Relaxed structures: HfNi4Si2

One point defect at a time was put into HfNi4Si2: Ni-on-Si antisite; Ni vacancy; Hf-on-Ni antisite. The perfect cell has 28 atoms. Its lattice was held, and the atoms relaxed.

A neutral Ni-on-Si antisite in HfNi4Si2 (P42/mnm), 28-atom cell, relaxed in r2SCAN:
{"group": "Imm2", "cell": {"a": 7.261, "b": 9.752, "c": 9.752}, "sites": [["Hf", "2a", 0, 0, 0.9852], ["Hf", "2b", 0, 0.5, 0.5019], ["Hf", "4c", 0.2408, 0, 0.5076], ["Ni", "2a", 0, 0, 0.7134], ["Ni", "4d", 0, 0.2111, 0.3752], ["Ni", "4d", 0, 0.2193, 0.6268], ["Ni", "4d", 0, 0.2842, 0.1251], ["Ni", "4d", 0, 0.2844, 0.8726], ["Ni", "8e", 0.246, 0.3732, 0.2871], ["Ni", "8e", 0.25, 0.1256, 0.2145], ["Si", "2a", 0, 0, 0.2757], ["Si", "2b", 0, 0.5, 0.2178], ["Si", "2b", 0, 0.5, 0.7843], ["Si", "8e", 0.2499, 0.2187, 0.0001]]}

A neutral Ni-on-Si antisite in HfNi4Si2 (P42/mnm), 28-atom cell, relaxed in PBEsol:
{"group": "Imm2", "cell": {"a": 7.266, "b": 9.71, "c": 9.71}, "sites": [["Hf", "2a", 0, 0, 0.0151], ["Hf", "2b", 0, 0.5, 0.4982], ["Hf", "4c", 0.2401, 0, 0.4922], ["Ni", "2a", 0, 0, 0.2868], ["Ni", "4d", 0, 0.2121, 0.6251], ["Ni", "4d", 0, 0.2198, 0.3731], ["Ni", "4d", 0, 0.283, 0.8747], ["Ni", "4d", 0, 0.2833, 0.1274], ["Ni", "8e", 0.2463, 0.3732, 0.7139], ["Ni", "8e", 0.2498, 0.3742, 0.2844], ["Si", "2a", 0, 0, 0.7242], ["Si", "2b", 0, 0.5, 0.215], ["Si", "2b", 0, 0.5, 0.7828], ["Si", "8e", 0.2499, 0.2818, 0.4999]]}

A neutral Ni vacancy in HfNi4Si2 (P42/mnm), 28-atom cell, relaxed in r2SCAN:
27
Lattice="0 0 7.2613 6.8958 0 3.6306 0 6.8958 3.6306" pbc="T T T"
Ni 2.334 0.596 1.808
Ni 0.629 2.384 1.807
Ni 4.054 1.084 3.631
Si 1.947 1.927 3.631
Ni 1.113 4.051 3.631
Si 5.396 1.515 5.438
Hf 3.473 3.437 5.428
Ni 2.334 0.596 5.453
Ni 0.629 2.384 5.454
Si 1.501 5.33 5.485
Hf 0.032 0.01 7.261
Hf 6.891 0.005 7.261
Ni 4.058 1.099 7.261
Si 1.925 2.016 7.261
Ni 5.817 2.844 7.261
Si 4.942 4.977 7.261
Ni 2.793 5.743 7.261
Si 1.501 5.33 9.037
Si 5.396 1.515 9.084
Hf 3.473 3.437 9.095
Ni 6.283 4.547 9.067
Ni 4.532 6.289 9.078
Ni 5.8 2.852 10.892
Si 4.961 4.966 10.892
Ni 2.822 5.812 10.892
Ni 6.283 4.547 12.717
Ni 4.532 6.289 12.706

A neutral Ni vacancy in HfNi4Si2 (P42/mnm), 28-atom cell, relaxed in PBEsol:
27
Lattice="0 0 7.2657 6.8659 0 3.6328 0 6.8659 3.6328" pbc="T T T"
Ni 2.323 0.598 1.799
Ni 0.632 2.386 1.819
Ni 4.047 1.073 3.633
Si 1.947 1.916 3.633
Ni 1.096 4.041 3.633
Si 5.381 1.502 5.442
Ni 0.632 2.386 5.447
Hf 3.464 3.419 5.426
Ni 2.323 0.598 5.467
Si 1.491 5.295 5.499
Hf 0.043 0.008 7.266
Hf 6.861 0.003 7.266
Ni 4.032 1.095 7.266
Si 1.904 2.047 7.266
Ni 5.788 2.827 7.266
Si 4.918 4.956 7.266
Ni 2.78 5.735 7.266
Si 1.491 5.295 9.032
Si 5.381 1.502 9.089
Hf 3.464 3.419 9.106
Ni 6.248 4.522 9.072
Ni 4.502 6.257 9.087
Ni 5.802 2.831 10.899
Si 4.937 4.938 10.899
Ni 2.802 5.785 10.899
Ni 6.248 4.522 12.725
Ni 4.502 6.257 12.71

A neutral Hf-on-Ni antisite in HfNi4Si2 (P42/mnm), 28-atom cell, relaxed in r2SCAN:
28
Lattice="0 0 7.2613 6.8958 0 3.6306 0 6.8958 3.6306" pbc="T T T"
Ni 0.59 2.264 1.825
Ni 2.416 0.64 1.881
Hf 6.825 0.045 3.631
Hf 0.024 0.063 3.631
Ni 4.06 1.018 3.631
Si 1.98 1.983 3.631
Ni 1.157 4.063 3.631
Si 1.539 5.517 5.32
Ni 2.416 0.64 5.38
Si 5.361 1.505 5.441
Ni 0.59 2.264 5.437
Hf 3.454 3.47 5.43
Ni 4.178 1.028 7.261
Si 2.095 1.727 7.261
Ni 5.824 2.842 7.261
Hf 0.892 3.964 7.261
Si 4.878 4.967 7.261
Ni 2.75 5.747 7.261
Ni 6.285 4.562 8.993
Si 5.361 1.505 9.082
Hf 3.454 3.47 9.092
Ni 4.539 6.272 9.056
Si 1.539 5.517 9.202
Ni 5.58 2.851 10.892
Si 5.018 5.018 10.892
Ni 2.911 5.867 10.892
Ni 4.539 6.272 12.727
Ni 6.285 4.562 12.791

A neutral Hf-on-Ni antisite in HfNi4Si2 (P42/mnm), 28-atom cell, relaxed in PBEsol:
28
Lattice="0 0 7.2657 6.8659 0 3.6328 0 6.8659 3.6328" pbc="T T T"
Ni 0.592 2.26 1.823
Ni 2.415 0.644 1.882
Hf 6.792 0.042 3.633
Hf 0.024 0.066 3.633
Ni 4.05 1.007 3.633
Si 1.975 1.978 3.633
Ni 1.142 4.05 3.633
Si 1.525 5.499 5.326
Ni 2.415 0.644 5.384
Si 5.339 1.498 5.443
Ni 0.592 2.26 5.442
Hf 3.435 3.456 5.435
Ni 4.163 1.019 7.266
Si 2.081 1.721 7.266
Ni 5.807 2.822 7.266
Hf 0.895 3.954 7.266
Si 4.855 4.936 7.266
Ni 2.737 5.734 7.266
Ni 6.254 4.531 9.002
Si 5.339 1.498 9.088
Hf 3.435 3.456 9.096
Ni 4.518 6.239 9.061
Si 1.525 5.499 9.206
Ni 5.561 2.837 10.899
Si 4.994 4.996 10.899
Ni 2.892 5.842 10.899
Ni 4.518 6.239 12.736
Ni 6.254 4.531 12.795
